Relaxed surfaces of AuAsSe (Pnma)

Miller indices refer to the conventional cell with roughly a = 12.2 Å, b = 4.0 Å, c = 6.1 Å. A slab's termination, or an adsorbate's site, needn't be the most stable one. Unless it was free, the lattice is the bulk crystal's, which may come from another functional.

A (013) slab (28 As, 28 Au and 28 Se atoms), relaxed in r2SCAN+rVV10 with the first 32 atoms held:
84
Lattice="12.4656 0 0 0 13.3929 0 0 0 26.0211" pbc="T T F"
As 0.1 0.963 10.985
As 6.133 7.66 10.985
Au 1.836 5.304 11.239
Au 4.397 12 11.239
Au 8.068 0.83 11.257
Au 10.63 7.527 11.257
As 6.332 5.171 11.51
As 12.366 11.867 11.51
Se 10.383 5 11.86
Se 8.315 11.696 11.86
Se 4.15 4.736 12.398
Se 2.082 11.433 12.398
As 0.1 4.565 12.748
As 6.133 11.261 12.748
Au 4.397 2.209 13.001
Au 8.068 4.432 13.02
Au 1.836 8.905 13.001
Au 10.63 11.128 13.02
As 12.366 2.076 13.273
As 6.332 8.772 13.273
Se 8.315 1.905 13.623
Se 10.383 8.601 13.623
Se 2.082 1.641 14.161
Se 4.15 8.338 14.161
As 6.133 1.47 14.511
As 0.1 8.166 14.511
Au 10.63 1.337 14.782
Au 4.397 5.81 14.764
Au 8.068 8.033 14.782
Au 1.836 12.507 14.764
As 12.366 5.677 15.036
As 6.332 12.374 15.036
Se 3.139 0.644 7.121
Se 3.094 7.34 7.121
As 5.518 0.657 7.417
As 0.715 7.354 7.417
As 0.155 4.986 7.617
As 6.078 11.683 7.617
Se 8.042 4.004 8.213
Se 10.656 10.7 8.213
Au 4.128 5.458 8.381
Au 2.105 12.155 8.381
Se 1.947 4.038 8.977
Se 4.286 10.735 8.977
Au 8.443 6.225 9.085
Au 10.255 12.921 9.085
Au 1.758 1.446 9.219
Au 4.474 8.142 9.219
As 5.936 4.069 9.281
As 0.296 10.765 9.281
Au 11.116 5.147 9.47
Au 7.582 11.843 9.47
As 6.086 1.57 9.768
As 0.147 8.267 9.768
Se 10.411 1.714 10.122
Se 8.287 8.41 10.122
Se 4.016 1.076 10.802
Se 2.217 7.772 10.802
Se 8.45 5.565 15.219
Se 10.248 12.261 15.219
Se 2.055 4.927 15.899
Se 4.178 11.623 15.899
As 6.38 5.071 16.253
As 12.319 11.767 16.253
Au 1.349 1.494 16.551
Au 4.884 8.19 16.551
As 6.529 2.572 16.74
As 12.169 9.269 16.74
Au 10.707 5.195 16.802
Au 7.991 11.892 16.802
Au 4.023 0.416 16.936
Au 2.21 7.113 16.936
Se 10.518 2.602 17.044
Se 8.18 9.299 17.044
Au 8.338 1.183 17.64
Au 10.36 7.879 17.64
Se 4.423 2.637 17.809
Se 1.809 9.333 17.809
As 12.311 1.655 18.404
As 6.387 8.351 18.404
As 6.948 5.984 18.605
As 11.75 12.68 18.605
Se 9.326 5.997 18.9
Se 9.372 12.693 18.9

A (412) slab (24 As, 24 Au and 24 Se atoms), relaxed in r2SCAN+rVV10 with the first 30 atoms held:
72
Lattice="9.9488 0 0 2.9799 15.6681 0 0 0 25.6233" pbc="T T F"
Se 6.855 1.579 10.886
Au 4.26 1.863 10.919
As 3.266 4.065 10.893
Au 9.677 6.471 10.928
As 10.672 4.269 10.954
Se 7.083 6.756 10.961
Se 3.725 9.12 11.27
Au 6.319 9.228 11.536
As 10.546 11.226 11.777
As 3.14 11.339 11.958
Au 7.366 13.337 12.2
Se 9.961 13.445 12.465
Se 3.622 0.141 12.774
Au 1.028 0.426 12.807
As 9.983 2.627 12.781
As 7.44 2.832 12.842
Au 6.445 5.034 12.816
Se 3.851 5.318 12.849
Se 10.442 7.682 13.158
Au 3.087 7.79 13.424
As 7.314 9.789 13.665
As 9.856 9.901 13.846
Au 4.134 11.899 14.088
Se 6.729 12.007 14.353
As 6.75 1.19 14.669
As 4.208 1.394 14.73
Au 3.213 3.596 14.704
Se 10.568 3.881 14.737
Se 3.37 14.371 14.662
Au 10.725 14.656 14.695
Se 9.776 12.07 7.105
Se 3.384 4.507 7.244
As 9.026 6.459 7.542
As 9.045 14.33 7.745
Au 1.026 4.995 7.81
As 6.604 14.181 7.811
Se 3.639 0.868 8.383
Au 11.801 12.274 8.453
As 6.763 5.895 8.719
Se 9.839 8.266 8.874
Se 10.016 3.036 9.061
As 4.013 5.735 9.166
Au 2.115 7.244 9.24
Se 6.845 10.743 9.42
Au 6.963 3.65 9.553
Au 9.391 11.191 9.582
Au 1.602 0.481 9.66
As 3.618 12.776 9.985
As 6.233 12.959 10.025
Au 9.463 14.077 10.097
Se 12.726 14.911 10.728
Se 7.676 6.217 14.896
Au 10.939 7.051 15.527
As 4.22 8.169 15.599
As 6.835 8.352 15.638
Au 5.871 4.978 15.964
Au 11.011 9.936 16.041
Au 0.511 1.809 16.07
Se 3.609 10.384 16.203
Au 8.338 13.883 16.383
As 6.44 15.393 16.458
Se 7.406 2.423 16.562
Se 10.564 12.862 16.749
As 3.691 15.232 16.904
Se 3.835 4.591 17.241
Au 8.601 8.854 17.17
Au 6.447 0.465 17.813
As 3.849 6.947 17.812
As 1.408 6.797 17.879
As 11.376 14.669 18.081
Se 4.09 0.953 18.38
Se 10.626 9.058 18.518

A (211) slab (16 As, 16 Au and 16 Se atoms), relaxed in r2SCAN+rVV10 with the first 19 atoms held:
48
Lattice="7.1235 0 0 -2.6094 14.1183 0 0 0 25.6969" pbc="T T F"
Se 0.9 13.814 10.779
Au 2.777 6.79 11.239
As 1.388 8.767 11.219
As 2.692 1.883 11.312
As 0.269 1.343 11.904
As -1.035 8.578 11.997
Au 4.699 10.555 11.977
Se -0.548 3.531 12.437
Se 2.205 10.432 12.734
Au 4.081 2.972 12.962
Au 1.138 12.817 13.179
Se 3.014 5.357 13.407
Se -1.357 12.258 13.705
As -0.869 7.211 14.145
As 0.435 0.327 14.238
Au 0.52 5.234 14.165
As 2.527 13.906 14.83
As 3.831 7.022 14.923
Au 2.442 8.999 14.903
Se 5.264 1.257 7.465
Se 0.308 8.727 7.494
As 4.477 3.515 8.006
Au 0.393 1.9 8.123
As 3.418 10.679 8.202
Au 1.179 6.706 8.441
Au 5.042 8.978 8.713
As 2.367 2.851 9.025
As 1.213 10.171 9.162
Au -0.657 11.563 9.7
Se 1.439 4.855 9.921
Se 4.125 12.236 9.914
Au 5.799 0.755 10.052
Au 5.552 3.706 10.149
Se 5.263 6.983 10.442
Se 4.373 1.984 15.372
Se 0.041 8.702 15.772
Au -1.324 10.9 15.884
Au 2.086 1.073 15.969
Se 1.083 3.667 16.298
Au 5.894 4.399 16.575
Se 3.418 10.625 16.771
As 4.009 5.79 17.062
As 2.589 12.824 17.103
As 0.257 12.004 17.529
Au 0.013 6.769 17.799
As 1.82 5.208 18.023
Se -1.054 13.827 17.977
Se 4.811 7.51 18.41

A (512) slab (28 As, 28 Au and 28 Se atoms), relaxed in r2SCAN+rVV10 with the first 32 atoms held:
84
Lattice="9.9488 0 0 -3.7368 17.2096 0 0 0 27.4046" pbc="T T F"
Au -2.835 16.368 11.425
Se -0.24 16.446 11.7
Se 0.24 10.642 11.757
Au 2.835 10.72 12.033
Se 0.138 1.552 12.267
Au 7.493 1.831 12.331
As 6.498 4.023 12.547
As 7.061 12.68 12.492
As 3.955 4.219 12.629
As -0.345 12.772 12.684
Au 2.961 6.411 12.845
Se 0.367 6.69 12.91
Au 3.882 14.732 13.143
Se 6.476 14.81 13.419
Se 6.957 9.006 13.476
Au -0.398 9.084 13.752
Au 4.26 0.195 14.05
Se 3.118 17.126 13.985
As 3.829 11.044 14.211
As 3.266 2.387 14.266
As 0.723 2.583 14.348
As 6.372 11.136 14.403
Au -0.271 4.775 14.564
Se 7.083 5.054 14.628
Au 0.65 13.096 14.862
Se 3.244 13.174 15.138
Se 3.725 7.37 15.195
Au 6.319 7.448 15.47
Se -0.114 15.49 15.704
Au -2.708 15.769 15.769
As 0.597 9.408 15.93
As 0.034 0.751 15.985
Se -0.151 7.304 7.082
As 3.905 8.742 7.3
As 6.321 8.99 7.421
Se 0.807 11.849 7.408
Au 7.491 6.755 7.79
Au 2.962 10.806 8.13
Se -3.017 13.897 8.387
Au -0.609 13.399 8.692
Au -0.609 10.455 8.843
Se 6.293 4.952 8.901
As 3.852 15.895 8.897
As 2.88 7.467 9.13
As 6.249 16.021 9.18
As 0.373 7.977 9.251
Se 6.986 9.861 9.535
Se 7.421 1.002 9.565
Au 3.306 5.156 9.614
Se 3.602 12.312 10.154
Au 6.152 12.321 10.232
Au 5.375 0.43 10.713
Se 3.477 2.911 10.673
As -0.24 5.788 10.755
As 0.405 14.306 10.768
Au 0.99 3.707 10.898
As 7.14 5.858 10.919
As 2.97 14.534 10.907
Au 6.119 8.037 11.207
Se 3.605 8.351 11.265
As 7.408 0.992 16.062
As 3.18 9.511 16.167
Se 3.939 3.305 16.359
Au 6.545 3.316 16.502
Se 1.009 5.735 16.729
Au 7.253 11.478 16.725
Se -0.016 11.495 16.842
Au 4.36 14.726 17.037
Se 6.632 13.821 17.309
Au 4.212 6.367 17.437
Au 2.982 1.273 17.585
Au -0.815 4.386 17.601
As 7.493 7.514 17.647
As 0.143 7.748 17.716
As 0.648 16.477 17.743
As 3.077 16.611 17.827
Se 0.556 1.682 18.055
Au 4.339 9.146 18.314
Se 6.84 9.653 18.483
Se 7.2 3.81 18.994
Au 1.905 8.029 19.298
As 4.656 5.859 19.747
As 7.081 6.117 19.734
Se 3.92 8.024 20.666
